Relaxed point defects in AgAu2In3O6 (C2/m)

Each is one defect in a periodic cell, named by the atoms that it adds and removes. Nearby atoms may have rearranged, and its site needn't be the most stable one. Unless it was free, the lattice is the bulk crystal's, which may come from another functional.

In in place of one Ag atom (Ag4Au10In16O30, charge +2), loosely relaxed in r2SCAN+rVV10:
60
Lattice="7.5784 0 -6.2298 0 9.8498 0 6.646 4.9249 6.2465" pbc="T T T"
O 7.582 9.877 -4.26
O 7.576 3.24 -4.194
O 7.577 6.561 -4.207
In 3.796 3.302 -3.097
In 9.495 3.292 -3.093
In 6.638 4.921 -3.094
In 9.477 6.541 -3.127
In 6.639 8.204 -3.134
In 3.793 9.836 -3.101
In 9.499 9.844 -3.147
In 6.637 1.64 -3.015
O 2.819 4.925 -2.098
O 8.522 4.917 -2.076
O 8.542 8.209 -2.07
O 5.69 9.829 -2.099
O 11.362 9.849 -2.082
O 2.846 1.651 -2.035
O 5.691 3.275 -1.998
O 11.422 3.275 -2.026
O 5.701 6.586 -2.033
O 11.39 6.575 -2.008
O 2.871 8.177 -2.025
O 8.562 11.48 -2.039
Au 2.824 1.646 -0.004
Au 0.041 3.263 0.006
Au 5.714 3.269 0.039
Ag 8.48 4.876 0.025
Ag 2.863 4.954 -0.01
In 13.834 5.431 0.017
Au 0.01 6.517 -0.004
Au 5.703 6.586 0.004
Au 11.332 6.599 0.024
Au 2.872 8.167 0.005
Au 8.58 8.162 -0.027
Ag 5.708 9.802 0.001
Ag 11.358 9.878 0.008
Au 8.56 11.502 0.004
Au 11.457 13.143 0.001
O 2.852 8.174 2.036
O 8.563 8.177 2.011
O 2.847 11.51 2.028
O 8.549 11.518 2.035
O 11.396 13.126 2.028
O 5.729 3.27 2.078
O 2.865 4.913 2.082
O 8.544 4.894 2.132
O 5.703 6.574 2.052
O 11.389 6.579 2.053
O 5.729 9.831 2.095
O 11.422 9.834 2.097
In 4.746 4.918 3.07
In 7.615 6.556 3.084
In 4.753 8.222 3.121
In 7.613 9.845 3.087
In 4.765 11.466 3.117
In 10.45 11.469 3.118
In 7.608 13.124 3.184
O 6.673 8.175 4.222
O 6.665 11.475 4.216
O 6.609 4.955 4.274

In in place of one Ag atom (Ag4Au10In16O30, charge +1, atomic moments summing to 0.8 μB), relaxed in r2SCAN+rVV10:
60
Lattice="7.5784 0 -6.2298 0 9.8498 0 6.646 4.9249 6.2465" pbc="T T T"
O 7.581 3.248 -4.177
O 7.579 6.563 -4.208
O 7.604 9.857 -4.182
In 3.796 3.298 -3.095
In 9.494 3.293 -3.093
In 6.644 4.92 -3.101
In 3.806 6.547 -3.127
In 9.485 6.543 -3.135
In 6.645 8.208 -3.12
In 3.796 9.841 -3.102
In 9.498 9.842 -3.124
In 6.641 1.634 -3.029
O 2.821 4.927 -2.103
O 8.525 4.925 -2.079
O 8.552 8.187 -2.051
O 5.681 9.832 -2.088
O 11.366 9.849 -2.077
O 2.844 1.654 -2.03
O 5.695 3.276 -2.007
O 11.416 3.278 -2.031
O 5.705 6.582 -2.036
O 11.383 6.577 -2.031
O 2.87 8.179 -2.03
O 8.565 11.493 -2.022
Au 2.838 1.654 0.004
Au 0.038 3.28 0.007
Au 5.71 3.259 0.025
Ag 2.847 4.942 -0.015
Ag 8.503 4.896 0.018
In 13.827 5.38 0.018
Au 5.701 6.587 -0.001
Au 11.305 6.608 0.019
Au 2.875 8.17 0.002
Au 8.573 8.165 -0.015
Ag 5.698 9.812 0.004
Ag 11.367 9.865 0.014
Au 8.564 11.509 0.014
Au 11.431 13.126 0.004
O 5.7 6.583 2.039
O 2.854 8.184 2.033
O 8.561 8.181 2.019
O 2.848 11.507 2.039
O 8.548 11.514 2.043
O 11.395 13.12 2.039
O 5.718 3.256 2.058
O 2.868 4.909 2.076
O 8.562 4.9 2.117
O 11.381 6.584 2.068
O 5.722 9.839 2.093
O 11.42 9.836 2.104
In 4.751 4.919 3.065
In 7.611 6.553 3.088
In 4.754 8.221 3.123
In 7.607 9.844 3.091
In 4.76 11.47 3.121
In 7.607 13.131 3.164
O 6.622 4.934 4.198
O 6.672 8.188 4.207
O 6.663 11.481 4.209
Au 6.653 11.452 6.238

In in place of one Au atom (Ag5Au9In16O30, charge +2), loosely relaxed in r2SCAN+rVV10:
60
Lattice="7.5784 0 -6.2298 0 9.8498 0 6.646 4.9249 6.2465" pbc="T T T"
O 7.578 3.221 -4.27
O 7.576 6.61 -4.206
O 7.588 9.874 -4.154
In 6.631 4.935 -3.163
In 3.794 3.327 -3.114
In 9.482 3.315 -3.094
In 3.793 6.569 -3.113
In 9.478 6.569 -3.107
In 6.627 8.228 -3.088
In 9.481 9.858 -3.118
In 6.634 1.639 -3.016
O 2.828 4.942 -2.068
O 8.487 4.933 -2.115
O 5.651 9.858 -2.06
O 11.353 9.874 -2.093
O 2.824 1.685 -2.037
O 5.691 3.299 -2.025
O 11.386 3.28 -2.019
O 5.699 6.583 -2.036
O 11.41 6.609 -1.989
O 2.847 8.213 -2.03
O 8.545 8.209 -2.027
O 8.557 11.518 -2.021
Au 2.766 1.73 -0.016
In 0.018 2.508 0.002
Au 5.676 3.284 0.01
Ag 8.486 4.906 -0.019
Ag 2.926 5.011 0.019
Au 0.001 6.602 0
Au 5.688 6.596 -0.004
Au 11.476 6.657 0.03
Au 2.858 8.204 0.002
Au 8.562 8.198 0.006
Ag 5.706 9.85 0.036
Ag 11.277 9.936 -0.001
Au 8.536 11.516 0.02
Au 11.373 13.126 0.015
Ag 14.211 14.516 0.015
O 5.683 3.275 2.044
O 5.673 6.594 2.036
O 2.845 8.199 2.037
O 8.542 8.22 2.043
O 2.823 11.535 2.003
O 11.384 13.135 2.046
O 2.872 4.946 2.109
O 8.573 4.928 2.076
O 11.408 6.61 2.051
O 5.74 9.851 2.131
O 11.401 9.863 2.085
O 8.533 11.507 2.051
In 7.595 6.563 3.033
In 4.748 4.934 3.123
In 10.437 4.933 3.125
In 4.749 8.24 3.118
In 4.752 11.493 3.129
In 7.601 13.152 3.109
In 7.6 9.861 3.172
O 6.637 4.953 4.168
O 6.654 11.534 4.222
O 6.657 8.151 4.289

In in place of one Au atom (Ag5Au9In16O30, charge +1, atomic moments summing to 0.8 μB), relaxed in r2SCAN+rVV10:
60
Lattice="7.5784 0 -6.2298 0 9.8498 0 6.646 4.9249 6.2465" pbc="T T T"
Au 7.578 6.59 -6.228
O 7.578 3.251 -4.216
O 7.579 6.608 -4.203
O 7.594 9.862 -4.128
In 3.793 3.322 -3.114
In 9.474 3.317 -3.088
In 6.637 4.932 -3.15
In 3.792 6.57 -3.115
In 9.484 6.569 -3.112
In 6.632 8.231 -3.086
In 9.482 9.861 -3.11
In 6.637 1.643 -3.03
O 2.828 4.945 -2.074
O 8.499 4.949 -2.096
O 5.652 9.86 -2.062
O 11.356 9.868 -2.087
O 2.829 1.684 -2.043
O 5.684 3.299 -2.02
O 11.384 3.287 -2.014
O 5.699 6.586 -2.044
O 11.402 6.611 -2.015
O 2.847 8.213 -2.034
O 8.551 8.2 -2.025
O 8.557 11.517 -2.008
Au 2.795 1.717 -0.008
In 0.004 2.496 0.002
Au 5.675 3.28 0.01
Ag 8.507 4.921 -0.008
Ag 2.927 4.995 0.013
Au 5.688 6.594 -0.012
Au 11.436 6.64 0.021
Au 2.856 8.205 -0.002
Au 8.557 8.201 0.006
Ag 5.71 9.854 0.027
Ag 11.285 9.924 0.003
Au 8.538 11.517 0.026
Au 11.377 13.134 0.019
O 5.679 3.272 2.042
O 5.673 6.592 2.022
O 2.846 8.206 2.032
O 8.547 8.222 2.037
O 2.83 11.535 2.027
O 2.87 4.939 2.102
O 8.573 4.93 2.08
O 11.4 6.605 2.056
O 5.729 9.872 2.114
O 11.401 9.865 2.091
O 8.531 11.509 2.058
O 11.382 13.135 2.051
In 7.592 6.57 3.045
In 4.747 4.938 3.118
In 10.437 4.94 3.129
In 4.755 8.243 3.108
In 4.744 11.496 3.131
In 7.596 13.156 3.106
In 7.593 9.859 3.165
O 6.633 4.944 4.14
O 6.655 8.181 4.235
O 6.649 11.536 4.221
Ag 6.643 14.466 6.242
